Relaxed surfaces of SSe2 (C2)

Miller indices refer to the conventional cell with roughly a = 7.4 Å, b = 4.2 Å, c = 4.8 Å, beta = 90.5°. A slab's termination, or an adsorbate's site, needn't be the most stable one. Unless it was free, the lattice is the bulk crystal's, which may come from another functional.

A (110) slab (4 S and 8 Se atoms), relaxed in r2SCAN+rVV10 with the first 6 atoms held:
12
Lattice="4.2692 0 0 -0.0493 4.8238 0 0 0 26.8909" pbc="T T F"
S 2.357 4.805 10.747
Se 0.948 3.23 11.476
Se 2.393 1.542 12.347
S 0.039 4.781 14.544
Se 2.9 3.206 15.272
Se 0.076 1.518 16.144
S 0.259 0.02 6.892
Se 3.129 3.244 7.642
Se 0.314 1.561 8.497
S 2.124 4.745 18.375
Se 0.736 3.163 19.14
Se 2.164 1.466 19.974

A (310) slab (7 S and 14 Se atoms), relaxed in r2SCAN+rVV10 with the first 9 atoms held:
21
Lattice="4.824 0 0 0.0437 7.6025 0 0 0 28.1603" pbc="T T F"
Se 3.176 1.244 11.214
S 4.78 7.248 11.294
Se 1.473 0.442 12.682
Se 3.176 5.148 13.346
S 4.737 3.55 13.426
Se 1.473 4.346 14.814
Se 3.132 1.449 15.478
S 4.737 7.454 15.558
Se 1.43 0.648 16.946
Se 3.198 0.978 6.93
S 4.825 7.048 6.969
Se 1.511 0.193 8.397
Se 3.213 4.881 9.021
S 4.798 3.317 9.092
Se 1.519 4.107 10.5
Se 3.14 5.393 17.639
S 4.715 3.799 17.736
Se 1.447 4.587 19.102
Se 3.102 1.674 19.777
S 4.654 0.062 19.896
Se 1.405 0.867 21.218

A (010) slab (7 S and 14 Se atoms), relaxed in r2SCAN+rVV10 with the first 9 atoms held:
21
Lattice="4.824 0 0 0.0873 7.2876 0 0 0 28.6092" pbc="T T F"
S 0 0 11.398
Se 3.263 0.836 12.763
Se 1.648 6.451 12.763
S 0.044 3.644 13.622
Se 1.604 2.807 14.987
Se 3.307 4.48 14.987
S 0 0 15.847
Se 3.263 0.836 17.211
Se 1.648 6.451 17.211
S 0 0 7.043
Se 3.257 0.835 8.374
Se 1.654 6.452 8.374
S 0.044 3.644 9.24
Se 1.596 2.815 10.6
Se 3.315 4.473 10.6
S 0.044 3.644 17.985
Se 1.591 2.831 19.379
Se 3.321 4.456 19.379
S 0 0 20.191
Se 3.266 0.81 21.565
Se 1.646 6.478 21.565

A (111) slab (10 S and 20 Se atoms), relaxed in r2SCAN+rVV10 with the first 12 atoms held:
30
Lattice="6.5619 0 0 3.6106 8.0121 0 0 0 28.7724" pbc="T T F"
Se 1.345 2.547 12.544
Se 6.431 6.553 12.544
Se 4.072 0.542 12.899
Se 2.597 4.548 12.899
S 4.669 3.81 13.297
S 9.755 7.816 13.297
Se 4.891 3.906 15.519
Se 9.977 7.912 15.519
Se 1.057 1.901 15.873
Se 6.143 5.907 15.873
S 3.129 1.163 16.271
S 8.215 5.169 16.271
Se 2.442 2.905 6.962
S 3.167 4.939 7.212
S 4.167 1.55 7.277
Se 4.351 1.314 9.464
Se 2.939 5.252 9.465
Se 4.207 7.17 9.799
Se 5.602 3.269 9.969
S 7.66 2.504 10.342
S 6.272 6.463 10.327
Se 3.308 1.189 18.479
Se 8.415 5.285 18.484
Se 9.644 7.276 18.841
Se 4.56 3.171 18.987
S 6.644 2.549 19.258
S 5.143 6.534 19.309
Se 6.778 2.279 21.51
Se 5.269 6.778 21.489
Se 2.171 1.055 21.762
